Relaxed point defects in CsAlSe2 (C2/c)

Each is one defect in a periodic cell, named by the atoms that it adds and removes. Nearby atoms may have rearranged, and its site needn't be the most stable one. Unless it was free, the lattice is the bulk crystal's, which may come from another functional.

Se in place of one Cs atom (Al16Cs15Se33, charge -1), loosely relaxed in r2SCAN+rVV10:
64
Lattice="11.013 0 -0.0022 0 11.0131 0 -2.7504 0 16.5411" pbc="T T T"
Se 3.356 3.372 0.65
Se 10.306 2.059 1.399
Se 4.823 7.568 1.397
Se 7.615 10.26 1.456
Se 1.905 4.964 1.643
Cs 2.356 10.706 1.631
Cs 7.21 4.526 1.661
Cs 10.262 7.608 1.695
Al 8.963 0.677 2.866
Al 6.195 8.913 2.873
Al 0.572 3.345 2.965
Al 3.531 6.296 2.963
Se 7.495 1.998 4.184
Se 2.113 2.102 4.235
Se 4.768 4.748 4.229
Se 10.228 4.859 4.165
Se 7.615 7.506 4.168
Se 2.007 7.651 4.15
Se -0.637 10.27 4.158
Se 4.867 10.384 4.18
Al 0.675 0.712 5.496
Al 8.918 3.372 5.477
Al 6.154 6.19 5.494
Al 3.494 8.958 5.469
Cs 4.831 2.034 6.542
Cs 2.041 4.826 6.57
Cs -0.683 7.557 6.561
Cs 7.599 10.279 6.568
Se 7.545 4.78 6.906
Se 2.087 10.328 6.902
Se -0.711 2.046 6.967
Se 4.815 7.575 6.961
Se 6.254 0.647 9.637
Se 3.484 3.421 9.578
Se 8.973 8.896 9.616
Se 0.711 6.159 9.656
Cs 0.709 0.654 9.985
Cs 8.994 3.428 9.983
Cs 6.241 6.194 9.983
Cs 3.474 8.918 9.981
Al 4.862 2.063 11.035
Al 2.133 4.773 11.062
Al -0.678 7.539 11.089
Al 7.625 10.272 11.084
Se 3.507 0.596 12.303
Se 0.682 3.399 12.336
Se 6.328 3.412 12.323
Se -2.023 0.698 12.383
Se -2.024 6.109 12.417
Se 3.497 6.227 12.358
Se 0.786 8.879 12.368
Se 6.186 8.914 12.399
Al 2.153 2.042 13.624
Al 4.87 4.756 13.64
Al 7.644 7.572 13.729
Al -0.651 10.248 13.676
Cs -2.034 3.373 14.845
Cs 6.207 0.684 14.864
Cs 0.783 6.111 14.882
Cs 3.458 8.928 14.856
Se 0.821 0.588 14.997
Se 3.574 3.337 15.05
Se 6.231 6.152 15.099
Se -1.999 8.925 15.196

Se in place of one Cs atom (Al16Cs15Se33, charge -3), loosely relaxed in r2SCAN+rVV10:
64
Lattice="11.013 0 -0.0022 0 11.0131 0 -2.7504 0 16.5411" pbc="T T T"
Se 3.817 3.087 0.113
Se 10.234 2.155 1.394
Se 4.74 7.664 1.399
Se 7.546 10.345 1.451
Cs 7.071 4.588 1.638
Se 1.625 5.252 1.564
Cs 2.353 10.866 1.579
Cs 10.168 7.705 1.702
Al 8.908 0.767 2.847
Al 0.56 3.546 2.862
Al 3.334 6.325 2.856
Al 6.116 8.994 2.859
Se -0.684 10.359 4.142
Se 7.44 2.062 4.194
Se 2.05 2.218 4.176
Se 4.654 4.834 4.176
Se 10.163 4.907 4.215
Se 7.53 7.573 4.162
Se 1.969 7.742 4.201
Se 4.815 10.459 4.203
Al 0.642 0.813 5.456
Al 8.869 3.418 5.497
Al 6.056 6.241 5.46
Al 3.443 9.038 5.499
Cs 4.775 2.108 6.542
Cs -0.689 7.587 6.542
Cs 2.021 4.857 6.58
Cs 7.574 10.334 6.559
Se 7.447 4.821 6.891
Se 2.045 10.448 6.909
Se -0.744 2.086 6.976
Se 4.766 7.63 6.974
Se 8.983 8.808 9.548
Se 6.274 0.599 9.606
Se 3.465 3.331 9.632
Se 0.727 5.951 9.664
Cs 6.202 6.137 9.939
Cs 9.109 3.368 10.008
Cs 3.532 8.99 10.05
Cs 0.855 0.719 10.153
Al -0.674 7.399 10.995
Al 7.657 10.217 11.015
Al 4.839 1.928 11.124
Al 2.143 4.62 11.193
Se 6.443 3.378 12.146
Se 0.797 8.721 12.233
Se -1.961 0.594 12.342
Se -2.018 6.02 12.362
Se 3.548 6.12 12.378
Se 6.244 8.864 12.353
Se 3.513 0.628 12.48
Se 0.769 3.358 12.638
Al 5.057 4.684 13.57
Al -0.609 10.072 13.589
Al 7.686 7.503 13.671
Al 1.909 2.329 14.597
Cs 6.326 0.592 14.762
Cs 3.54 8.843 14.761
Se 0.903 0.121 14.985
Cs -1.978 3.347 14.951
Cs 0.752 6.134 14.97
Se 4.1 3.238 15.098
Se 6.326 6.123 15.057
Se -1.98 8.821 15.13

Se in place of one Cs atom (Al16Cs15Se33, charge -2, atomic moments summing to 0.6 μB), relaxed in r2SCAN+rVV10:
64
Lattice="11.013 0 -0.0022 0 11.0131 0 -2.7504 0 16.5411" pbc="T T T"
Se 10.303 2.108 1.407
Se 4.807 7.606 1.416
Se 1.858 5.065 1.531
Se 7.625 10.286 1.46
Cs 2.331 10.685 1.634
Cs 10.303 7.618 1.741
Cs 7.309 4.622 1.756
Al 8.969 0.718 2.865
Al 0.638 3.485 2.877
Al 3.411 6.29 2.893
Al 6.182 8.953 2.873
Se 7.5 2.024 4.202
Se 2.111 2.161 4.194
Se 4.729 4.803 4.207
Se 10.243 4.88 4.199
Se 7.595 7.554 4.194
Se 2.012 7.699 4.196
Se -0.636 10.316 4.169
Se 4.864 10.421 4.195
Al 0.693 0.769 5.479
Al 8.931 3.396 5.493
Al 6.124 6.217 5.492
Al 3.485 9.008 5.497
Cs 4.817 2.082 6.532
Cs -0.675 7.585 6.549
Cs 2.051 4.838 6.561
Cs 7.589 10.328 6.571
Se 7.528 4.801 6.907
Se 2.088 10.4 6.926
Se -0.695 2.068 6.98
Se 4.808 7.612 6.979
Se 3.432 3.36 9.61
Se 0.685 6.055 9.64
Se 8.951 8.901 9.584
Se 6.186 0.646 9.682
Cs 6.213 6.187 9.941
Cs 9.02 3.401 9.994
Cs 3.476 9.017 10.04
Cs 0.762 0.697 10.099
Al -0.704 7.48 11.014
Al 4.784 2.037 11.139
Al 2.096 4.699 11.118
Al 7.618 10.282 11.069
Se 6.357 3.435 12.235
Se 3.504 6.217 12.292
Se 0.762 8.77 12.303
Se -2.011 0.665 12.409
Se 8.944 6.103 12.364
Se 6.184 8.928 12.378
Se 0.673 3.406 12.497
Se 3.431 0.744 12.567
Al 4.961 4.816 13.579
Al -0.697 10.099 13.629
Al 7.635 7.573 13.694
Al 2.019 2.201 14.145
Cs 3.586 8.781 14.845
Cs 6.202 0.699 14.88
Cs -2.207 3.511 14.862
Cs 0.794 6.053 14.943
Se 0.971 0.046 14.972
Se 3.81 3.519 15.123
Se 6.26 6.201 15.077
Se -2.04 8.869 15.181
Se 0.801 2.585 16.274

Se in place of one Al atom (Al15Cs16Se33, charge +1), relaxed in r2SCAN+rVV10:
64
Lattice="11.013 0 -0.0022 0 11.0131 0 -2.7504 0 16.5411" pbc="T T T"
Se 10.322 2.067 1.363
Se 2.07 4.808 1.423
Se 4.822 7.569 1.365
Se 7.564 10.33 1.423
Cs 4.813 2.06 1.685
Cs 10.319 7.569 1.721
Cs 7.599 4.845 1.759
Cs 2.03 10.292 1.751
Al 8.965 0.71 2.835
Al 0.671 3.416 2.838
Al 3.464 6.21 2.833
Al 6.172 8.93 2.838
Se 2.122 2.063 4.145
Se 7.51 2.065 4.134
Se 4.816 4.756 4.137
Se -0.676 4.871 4.148
Se 2.006 7.557 4.141
Se 10.306 10.266 4.148
Se 4.815 10.382 4.139
Se 7.625 7.586 4.153
Al 0.66 0.707 5.437
Al 8.971 3.415 5.432
Al 6.169 6.214 5.434
Al 3.457 8.924 5.432
Cs 4.815 2.06 6.532
Cs 2.065 4.811 6.54
Cs -0.688 7.567 6.545
Cs 7.563 10.326 6.55
Se 7.571 4.813 6.84
Se 2.06 10.321 6.846
Se -0.69 2.062 6.917
Se 4.811 7.568 6.909
Se 3.422 3.415 9.634
Se 8.951 8.944 9.614
Se 6.142 0.656 9.688
Se 0.656 6.141 9.688
Cs 0.669 0.661 9.943
Cs 8.906 3.412 9.902
Cs 6.233 6.227 9.919
Cs 3.407 8.91 9.904
Al 4.857 2.144 11.066
Al 2.148 4.854 11.062
Al -0.714 7.584 11.09
Al 7.588 10.295 11.084
Se 3.505 0.626 12.39
Se 8.947 0.738 12.378
Se 0.629 3.498 12.381
Se 6.296 3.461 12.385
Se 8.95 6.117 12.381
Se 3.468 6.294 12.375
Se 0.742 8.939 12.388
Se 6.12 8.943 12.373
Al 4.893 4.893 13.651
Al 7.588 7.586 13.688
Al -0.791 10.219 13.671
Se 2.103 2.103 13.781
Cs 6.257 0.646 14.901
Cs -2.081 3.461 14.9
Cs 0.65 6.252 14.903
Cs 3.466 8.927 14.899
Se 6.226 6.224 15.125
Se 0.514 0.511 15.198
Se 3.619 3.617 15.228
Se -2.102 8.907 15.187

Cs in place of one Se atom (Al16Cs17Se31, charge +1), loosely relaxed in r2SCAN+rVV10:
64
Lattice="11.013 0 -0.0022 0 11.0131 0 -2.7504 0 16.5411" pbc="T T T"
Cs 10.653 7.085 1.206
Se 10.364 2.277 1.349
Se 2.289 4.761 1.306
Se 5.083 7.636 1.311
Cs 2.03 10.476 1.602
Cs 4.928 2.036 1.669
Cs 7.585 4.883 1.695
Se 8.112 10.217 1.82
Al 3.693 6.198 2.663
Al 0.762 3.574 2.797
Al 6.315 8.97 2.928
Al 9.331 0.987 3.141
Se 2.184 7.532 3.858
Se 7.498 2.137 4.141
Se 2.143 2.186 4.105
Se 4.799 4.708 4.12
Se 4.838 10.425 4.115
Se -0.691 4.986 4.151
Cs -0.685 8.822 4.221
Se 7.465 7.485 4.379
Al 0.333 1.008 5.106
Al 3.354 8.992 5.317
Al 8.859 3.539 5.451
Al 5.939 6.173 5.576
Cs 2.052 4.904 6.539
Se 1.616 10.28 6.461
Cs 4.679 2.018 6.572
Cs 7.556 10.439 6.645
Se -0.741 2.248 6.904
Se 7.303 4.699 6.941
Se 4.578 7.636 6.93
Cs -1.106 6.99 7.115
Se 3.44 3.466 9.616
Se 6.178 0.717 9.676
Se 8.963 9.018 9.678
Se 0.738 6.233 9.758
Cs 0.693 0.73 9.891
Cs 8.914 3.452 10.026
Cs 6.123 6.238 10.014
Cs 3.379 9.018 9.955
Al 4.788 2.111 11.096
Al 2.11 4.798 11.124
Al -0.681 7.641 11.143
Al 7.574 10.368 11.12
Se 3.443 0.659 12.4
Se -2.06 0.797 12.405
Se 0.643 3.446 12.395
Se 6.246 3.446 12.406
Se 8.951 6.179 12.389
Se 3.449 6.272 12.403
Se 0.778 9.007 12.41
Se 6.12 8.998 12.386
Al 2.102 2.113 13.71
Al 4.786 4.798 13.688
Al 7.581 7.636 13.661
Al -0.684 10.364 13.687
Cs -2.022 3.469 14.789
Cs 0.761 6.247 14.817
Cs 3.519 9.017 14.844
Cs 6.198 0.722 14.939
Se 6.174 6.222 15.047
Se 0.712 0.716 15.122
Se -2.063 9.005 15.129
Se 3.452 3.465 15.19

Cs in place of one Se atom (Al16Cs17Se31, charge +3), relaxed in r2SCAN+rVV10:
64
Lattice="11.013 0 -0.0022 0 11.0131 0 -2.7504 0 16.5411" pbc="T T T"
Cs 1.542 5.361 1.115
Se 10.278 2.042 1.35
Se 4.852 7.631 1.356
Se 7.461 10.436 1.392
Cs 9.915 7.963 1.546
Cs 4.895 1.979 1.611
Cs 7.549 4.828 1.606
Cs 2.062 10.359 1.608
Al 8.866 0.7 2.847
Al 6.189 9.038 2.857
Al 0.13 2.874 3.341
Al 4.02 6.767 3.347
Se 10.295 4.908 4.047
Se 2.137 2.048 4.098
Se 7.488 2.131 4.135
Se 4.84 4.753 4.093
Se 1.982 7.611 4.05
Se 7.586 7.594 4.134
Se 10.309 10.313 4.123
Se 4.76 10.413 4.149
Al 0.682 0.67 5.488
Al 8.906 3.48 5.472
Al 6.214 6.204 5.491
Al 3.408 8.995 5.483
Cs 2.065 4.822 6.628
Cs -0.683 7.574 6.648
Cs 7.569 10.339 6.648
Cs 4.836 2.056 6.68
Se -0.652 2.143 6.843
Se 4.742 7.534 6.849
Se 7.585 4.854 6.895
Se 2.03 10.319 6.901
Se 3.474 3.423 9.596
Se 8.947 8.916 9.607
Se 6.2 0.64 9.685
Se 0.738 6.199 9.656
Cs 0.683 0.678 9.979
Cs 8.949 3.399 9.973
Cs 6.217 6.189 9.979
Cs 3.478 8.942 9.994
Al 4.802 2.05 11.075
Al 2.136 4.794 11.055
Al -0.678 7.578 11.059
Al 7.589 10.247 11.093
Se 3.451 0.618 12.4
Se -2.066 0.652 12.424
Se 0.677 3.435 12.355
Se 6.249 3.399 12.389
Se -2.011 6.108 12.371
Se 3.508 6.223 12.387
Se 0.77 8.937 12.375
Se 6.18 8.909 12.46
Al 2.096 2.075 13.683
Al 4.833 4.762 13.71
Al 7.652 7.529 13.701
Al -0.672 10.252 13.72
Cs -2.057 3.309 14.545
Cs 0.835 6.197 14.574
Cs 6.18 0.672 14.777
Cs 3.456 8.959 14.763
Se 0.678 0.709 15.12
Se 6.314 6.093 15.147
Se 3.416 3.453 15.184
Se -1.957 8.809 15.219

Cs in place of one Se atom (Al16Cs17Se31, charge -1), relaxed in r2SCAN+rVV10:
64
Lattice="11.013 0 -0.0022 0 11.0131 0 -2.7504 0 16.5411" pbc="T T T"
Se 10.394 2.199 1.285
Se 1.885 5.116 1.279
Se 4.739 7.618 1.259
Se 7.464 10.241 1.254
Cs 5.089 1.936 1.685
Cs 7.631 4.76 1.698
Cs 10.163 7.748 1.659
Cs 2.054 10.471 1.671
Al 0.665 3.59 2.695
Al 3.367 6.329 2.701
Al 6.155 8.959 2.669
Al 9.749 0.44 3.008
Se 2.313 2.416 3.942
Se 4.764 4.859 3.944
Se 10.215 4.889 4.097
Se 7.545 7.599 4.149
Se 1.942 7.655 4.123
Se 4.787 10.351 4.053
Se 7.829 1.639 4.197
Al 0.564 1.243 5.105
Al 8.97 3.275 5.4
Al 6.062 6.204 5.368
Al 3.387 9.038 5.427
Cs -0.713 9.284 5.484
Cs 4.768 2.07 6.362
Cs 2.204 4.927 6.483
Se 7.202 4.553 6.731
Cs 7.064 10.206 6.729
Se 2.161 10.605 6.747
Se 4.7 7.546 6.876
Se -0.491 2.539 7.085
Cs -1.157 6.353 7.206
Se 3.498 3.459 9.616
Se 9.01 8.984 9.561
Se 6.202 0.728 9.694
Se 0.87 6.294 9.771
Cs 0.736 0.753 9.881
Cs 6.13 6.168 9.933
Cs 3.431 9.033 9.903
Cs 8.854 3.413 10.023
Al 4.812 2.106 11.12
Al 2.17 4.796 11.125
Al -0.648 7.648 11.092
Al 7.617 10.318 11.065
Se -2.039 6.18 12.331
Se 6.168 8.951 12.346
Se 3.462 0.656 12.413
Se -2.052 0.751 12.377
Se 6.26 3.437 12.446
Se 0.664 3.464 12.373
Se 3.496 6.266 12.42
Se 0.771 9.016 12.389
Al 2.096 2.108 13.706
Al 4.83 4.821 13.741
Al 7.616 7.609 13.675
Al -0.687 10.346 13.706
Cs -2.019 3.479 14.842
Cs 0.699 6.228 14.809
Cs 3.448 8.951 14.83
Cs 6.215 0.665 14.953
Se 0.689 0.739 15.112
Se 6.253 6.211 15.108
Se -2.033 8.955 15.141
Se 3.43 3.484 15.175

Cs in place of one Se atom (Al16Cs17Se31, charge -3), loosely relaxed in r2SCAN+rVV10:
64
Lattice="11.013 0 -0.0022 0 11.0131 0 -2.7504 0 16.5411" pbc="T T T"
Se 7.128 10.452 1.116
Cs -0.125 6.205 1.205
Se 10.056 2.421 1.312
Se 2.671 4.621 1.268
Se 4.9 7.574 1.342
Cs 2.569 10.301 1.611
Cs 7.428 4.925 1.817
Cs 4.922 2.11 1.906
Cs 10.177 9.497 2.329
Al 6.198 9.054 2.717
Al 3.56 6.189 2.758
Al -0.051 2.894 3.492
Al 9.022 1.208 3.562
Se 2.074 7.658 4.024
Se 1.982 1.887 4.134
Se 7.693 7.725 4.079
Se 4.874 10.369 4.217
Se 4.861 4.934 4.303
Se -0.619 5.1 4.285
Se 7.181 2.464 4.502
Al 0.182 0.473 5.295
Al 9.106 3.44 5.472
Al 6.338 6.336 5.539
Al 3.471 8.96 5.529
Cs 2.048 4.835 6.491
Cs -0.536 7.8 6.549
Cs 7.65 10.477 6.501
Cs 4.525 1.95 6.602
Se 7.787 5.109 6.987
Se 4.902 7.639 6.966
Se 2.195 10.243 7.041
Se -0.656 2.179 7.117
Se 3.452 3.472 9.623
Se 6.202 0.708 9.684
Se 0.653 6.213 9.684
Se 8.923 8.963 9.65
Cs 0.698 0.658 9.896
Cs 8.909 3.486 9.943
Cs 6.22 6.231 9.935
Cs 3.465 8.92 9.964
Al 4.807 2.104 11.085
Al 2.061 4.807 11.063
Al -0.737 7.596 11.109
Al 7.589 10.342 11.109
Se 3.452 0.654 12.383
Se 0.627 3.448 12.375
Se 6.252 3.441 12.414
Se 3.425 6.243 12.358
Se 0.704 8.954 12.417
Se 6.147 9 12.429
Se 8.921 0.76 12.452
Se -2.062 6.155 12.464
Al 2.091 2.103 13.684
Al 4.76 4.787 13.672
Al 7.575 7.622 13.728
Al -0.733 10.311 13.738
Cs 0.793 6.201 14.849
Cs 3.413 8.939 14.79
Cs 6.111 0.767 14.984
Cs -1.935 3.39 14.98
Se 6.085 6.251 15.045
Se 0.704 0.704 15.081
Se 3.421 3.458 15.154
Se -2.082 8.954 15.238

Cs in place of one Se atom (Al16Cs17Se31, charge +2, atomic moments summing to 0.3 μB), relaxed in r2SCAN+rVV10:
64
Lattice="11.013 0 -0.0022 0 11.0131 0 -2.7504 0 16.5411" pbc="T T T"
Se 10.246 2.055 1.283
Se 4.84 7.662 1.286
Se 7.533 10.361 1.389
Cs 4.988 1.882 1.598
Cs 2.003 4.903 1.59
Cs 7.539 4.855 1.62
Cs 10.059 7.823 1.589
Cs 2.042 10.362 1.62
Al 8.899 0.704 2.821
Al 6.184 9 2.837
Al -0.061 2.751 3.415
Al 4.146 6.96 3.423
Se 2.097 2.095 4.056
Se 7.485 2.11 4.121
Se 4.794 4.793 4.054
Se 10.292 4.91 4.054
Se 1.98 7.612 4.055
Se 7.606 7.595 4.134
Se 10.31 10.302 4.121
Se 4.783 10.422 4.135
Al 0.668 0.711 5.463
Al 8.913 3.475 5.459
Al 6.171 6.226 5.463
Al 3.419 8.984 5.463
Cs 4.812 2.081 6.63
Cs 2.054 4.84 6.597
Cs -0.682 7.576 6.626
Cs 7.56 10.349 6.622
Se -0.67 2.138 6.883
Se 7.547 4.847 6.872
Se 4.75 7.558 6.895
Se 2.043 10.354 6.876
Se 3.457 3.427 9.595
Se 0.719 6.199 9.646
Se 8.957 8.932 9.596
Se 6.193 0.661 9.664
Cs 0.688 0.683 9.961
Cs 8.934 3.423 9.957
Cs 6.205 6.185 9.962
Cs 3.453 8.955 9.973
Al 4.797 2.058 11.067
Al 2.112 4.796 11.052
Al -0.684 7.585 11.054
Al 7.591 10.271 11.069
Se 3.451 0.627 12.4
Se 8.943 0.686 12.399
Se 0.659 3.442 12.361
Se 6.234 3.404 12.393
Se -2.03 6.125 12.364
Se 3.473 6.229 12.383
Se 0.757 8.942 12.379
Se 6.171 8.924 12.412
Al 2.086 2.081 13.681
Al 4.812 4.777 13.702
Al 7.628 7.553 13.685
Al -0.691 10.275 13.705
Cs -2.09 3.369 14.604
Cs 0.762 6.22 14.635
Cs 6.181 0.648 14.776
Cs 3.476 8.956 14.766
Se 0.673 0.712 15.113
Se 6.265 6.135 15.118
Se 3.409 3.454 15.177
Se -2.005 8.867 15.187

Cs in place of one Se atom (Al16Cs17Se31, charge -2, atomic moments summing to 0.4 μB), relaxed in r2SCAN+rVV10:
64
Lattice="11.013 0 -0.0022 0 11.0131 0 -2.7504 0 16.5411" pbc="T T T"
Cs -0.112 6.161 1.174
Se 7.199 10.508 1.242
Se 10.088 2.371 1.332
Se 2.682 4.601 1.269
Se 4.927 7.576 1.355
Cs 2.583 10.307 1.586
Cs 7.424 4.92 1.809
Cs 4.927 2.104 1.89
Cs 10.181 9.401 2.337
Al 3.58 6.166 2.748
Al 6.194 9.055 2.751
Al 9.142 1.269 3.528
Al 0.038 2.945 3.467
Se 2.062 7.614 3.994
Se 2.019 1.884 4.136
Se 7.682 7.722 4.108
Se 4.84 10.363 4.226
Se 4.875 4.9 4.297
Se -0.642 5.082 4.286
Se 7.242 2.341 4.478
Al 0.157 0.625 5.263
Al 9.077 3.456 5.498
Al 6.304 6.334 5.542
Al 3.418 8.947 5.502
Cs 2.067 4.857 6.509
Cs -0.586 7.78 6.547
Cs 4.534 1.937 6.614
Cs 7.6 10.44 6.562
Se 2.049 10.23 6.944
Se 7.743 5.07 6.975
Se 4.853 7.64 6.954
Se -0.656 2.185 7.1
Se 3.452 3.472 9.625
Se 6.203 0.719 9.686
Se 0.648 6.217 9.679
Se 8.926 8.961 9.654
Cs 0.691 0.664 9.917
Cs 6.208 6.237 9.947
Cs 3.434 8.958 9.939
Cs 8.913 3.492 9.958
Al 4.81 2.112 11.092
Al 2.062 4.819 11.06
Al -0.73 7.598 11.117
Al 7.584 10.342 11.108
Se 3.453 0.659 12.388
Se 8.926 0.757 12.446
Se 0.632 3.455 12.374
Se 6.259 3.45 12.417
Se 3.428 6.258 12.352
Se 0.715 8.957 12.423
Se 6.135 9.006 12.425
Se -2.063 6.164 12.474
Al 2.095 2.113 13.683
Al 4.761 4.798 13.666
Al 7.563 7.632 13.723
Al -0.724 10.315 13.736
Cs 0.805 6.205 14.842
Cs 3.433 8.972 14.84
Cs -1.925 3.383 14.947
Cs 6.117 0.765 14.971
Se 0.707 0.713 15.084
Se 6.077 6.261 15.051
Se 3.429 3.465 15.158
Se -2.091 8.965 15.243

Al in place of one Se atom (Al17Cs16Se31, charge +1), relaxed in r2SCAN+rVV10:
64
Lattice="11.013 0 -0.0022 0 11.0131 0 -2.7504 0 16.5411" pbc="T T T"
Se 10.055 2.408 1.025
Se 7.273 10.412 1.185
Se 4.797 7.545 1.386
Se 2.016 4.802 1.465
Cs 2.213 10.154 1.487
Cs 10.278 7.593 1.629
Cs 4.679 2.114 1.704
Cs 7.483 4.886 1.673
Al 8.971 0.673 2.224
Al 0.466 3.42 2.717
Al 6.131 8.982 2.796
Al 3.404 6.229 2.853
Se 1.533 1.625 3.908
Se 4.824 4.78 4.124
Se 10.308 4.904 4.126
Se 7.653 7.673 4.095
Se 4.808 10.439 4.126
Al 10.309 10.917 4.145
Se 1.988 7.674 4.158
Se 8.14 1.591 4.376
Al 6.233 6.23 5.408
Al 3.504 8.974 5.466
Al 9.169 3.418 5.558
Al 0.678 0.681 6.033
Cs 4.951 2.112 6.547
Cs 2.147 4.872 6.569
Cs -0.635 7.599 6.627
Se 7.612 4.8 6.807
Cs 7.403 10.137 6.777
Se 4.838 7.54 6.885
Se 2.361 10.4 7.079
Se -0.417 2.407 7.241
Se 3.461 3.419 9.589
Se 8.995 8.939 9.639
Se 6.202 0.693 9.686
Se 0.704 6.188 9.669
Cs 6.201 6.155 9.964
Cs 0.716 0.642 10.095
Cs 8.9 3.458 10.072
Cs 3.46 8.885 10.059
Al 4.795 2.081 11.091
Al 2.102 4.774 11.064
Al -0.682 7.562 11.108
Al 7.602 10.294 11.083
Se 3.449 0.63 12.402
Se 8.945 0.72 12.405
Se 0.663 3.438 12.391
Se 6.23 3.426 12.422
Se -2.056 6.134 12.407
Se 3.438 6.203 12.406
Se 6.153 8.916 12.359
Se 0.736 8.902 12.453
Al 2.097 2.08 13.711
Al 4.787 4.773 13.736
Al 7.574 7.566 13.694
Al -0.716 10.291 13.718
Cs 6.176 0.644 14.717
Cs -2.012 3.456 14.739
Cs 0.684 6.153 14.847
Cs 3.43 8.887 14.75
Se 0.689 0.688 15.109
Se 6.188 6.187 15.126
Se 3.43 3.419 15.21
Se -2.104 8.938 15.165

Al in place of one Se atom (Al17Cs16Se31, charge +3), relaxed in r2SCAN+rVV10:
64
Lattice="11.013 0 -0.0022 0 11.0131 0 -2.7504 0 16.5411" pbc="T T T"
Se 10.233 1.712 1.023
Se 4.766 7.564 1.334
Se 7.463 10.182 1.329
Cs 7.424 5.014 1.451
Cs 10.262 7.696 1.49
Cs 2.146 10.269 1.54
Cs 4.982 1.975 1.556
Al 9.011 0.346 2.607
Al 6.124 8.892 2.848
Al 3.615 6.352 2.974
Al 10.415 2.747 3.061
Al 1.73 4.615 3.191
Se 1.732 2.224 3.768
Se 8.079 2.246 3.893
Se -0.618 5.01 3.885
Se 7.643 7.571 4.099
Se -0.595 10.231 4.143
Se 4.834 10.451 4.099
Se 4.891 4.742 4.174
Se 2.047 7.63 4.207
Al 0.668 0.732 5.485
Al 6.219 6.28 5.468
Al 3.529 9.024 5.482
Al 9.119 3.583 5.619
Cs 7.597 10.37 6.623
Cs 4.873 2.093 6.655
Cs -0.654 7.612 6.691
Se 2.165 10.501 6.831
Se -0.479 2.252 6.94
Se 7.655 4.897 6.87
Cs 2.229 4.986 6.867
Se 4.88 7.644 6.923
Se 6.197 0.694 9.642
Se 3.445 3.434 9.613
Se 8.96 8.96 9.582
Se 0.678 6.204 9.674
Cs 0.679 0.686 10.022
Cs 8.938 3.443 10.043
Cs 6.204 6.194 10.002
Cs 3.432 8.965 9.994
Al 4.802 2.076 11.071
Al 2.08 4.799 11.081
Al -0.717 7.607 11.079
Al 7.594 10.305 11.052
Se 6.146 8.931 12.335
Se 3.415 0.638 12.351
Se 8.933 0.734 12.38
Se 6.24 3.429 12.384
Se 0.628 3.454 12.382
Se -2.056 6.148 12.379
Se 3.426 6.24 12.392
Se 0.728 8.945 12.396
Al 2.075 2.088 13.669
Al 4.797 4.794 13.677
Al 7.595 7.599 13.659
Al -0.714 10.315 13.689
Cs 6.105 0.62 14.626
Cs -2.078 3.426 14.723
Cs 3.417 8.922 14.706
Cs 0.667 6.188 14.759
Se 0.684 0.709 15.103
Se 3.426 3.444 15.145
Se 6.215 6.193 15.081
Se -2.075 8.951 15.15

Al in place of one Se atom (Al17Cs16Se31, charge +5), loosely relaxed in r2SCAN+rVV10:
64
Lattice="11.013 0 -0.0022 0 11.0131 0 -2.7504 0 16.5411" pbc="T T T"
Se 10.181 1.938 1.099
Se 4.956 7.718 1.101
Se 7.562 10.328 1.341
Cs 4.972 1.892 1.407
Cs 7.576 4.823 1.382
Cs 10.139 7.74 1.413
Cs 2.062 10.333 1.38
Al 8.889 0.663 2.733
Al 6.234 8.995 2.752
Al 0.046 2.757 2.995
Al 4.065 6.836 2.957
Se 7.601 2.2 4.028
Se 2.141 2.308 3.973
Se 4.576 4.769 3.954
Se -0.442 4.861 3.95
Se 1.993 7.328 3.954
Se 7.533 7.458 4.034
Se 4.686 10.288 4.029
Se -0.56 10.406 4.022
Al 2.064 4.812 4.111
Al 0.65 0.72 5.526
Al 8.964 3.411 5.502
Al 6.175 6.244 5.507
Al 3.475 8.935 5.506
Cs 7.564 10.341 6.637
Cs 4.844 2.045 6.729
Cs -0.721 7.6 6.714
Se 7.571 4.825 6.799
Se 2.058 10.323 6.808
Se -0.554 2.22 6.901
Se 4.68 7.446 6.893
Cs 2.046 4.86 7.201
Se 6.188 0.684 9.626
Se 8.944 8.955 9.555
Se 3.461 3.42 9.659
Se 0.662 6.227 9.721
Cs 0.666 0.668 10.04
Cs 6.2 6.187 10.04
Cs 8.915 3.432 10.051
Cs 3.434 8.963 10.052
Al 7.591 10.303 11.037
Al 4.828 2.05 11.101
Al 2.078 4.798 11.118
Al -0.756 7.635 11.095
Se 6.149 8.938 12.325
Se 3.424 0.634 12.363
Se 8.927 0.734 12.356
Se 0.615 3.437 12.363
Se 6.248 3.427 12.391
Se 8.936 6.145 12.359
Se 3.443 6.248 12.377
Se 0.721 8.955 12.379
Al 7.581 7.592 13.646
Al 2.069 2.087 13.653
Al 4.794 4.792 13.668
Al -0.731 10.311 13.665
Cs 6.165 0.635 14.637
Cs 3.472 8.973 14.609
Cs -2.067 3.444 14.658
Cs 0.668 6.193 14.677
Se 0.663 0.708 15.073
Se 3.412 3.448 15.132
Se 6.203 6.192 15.072
Se -2.078 8.936 15.134
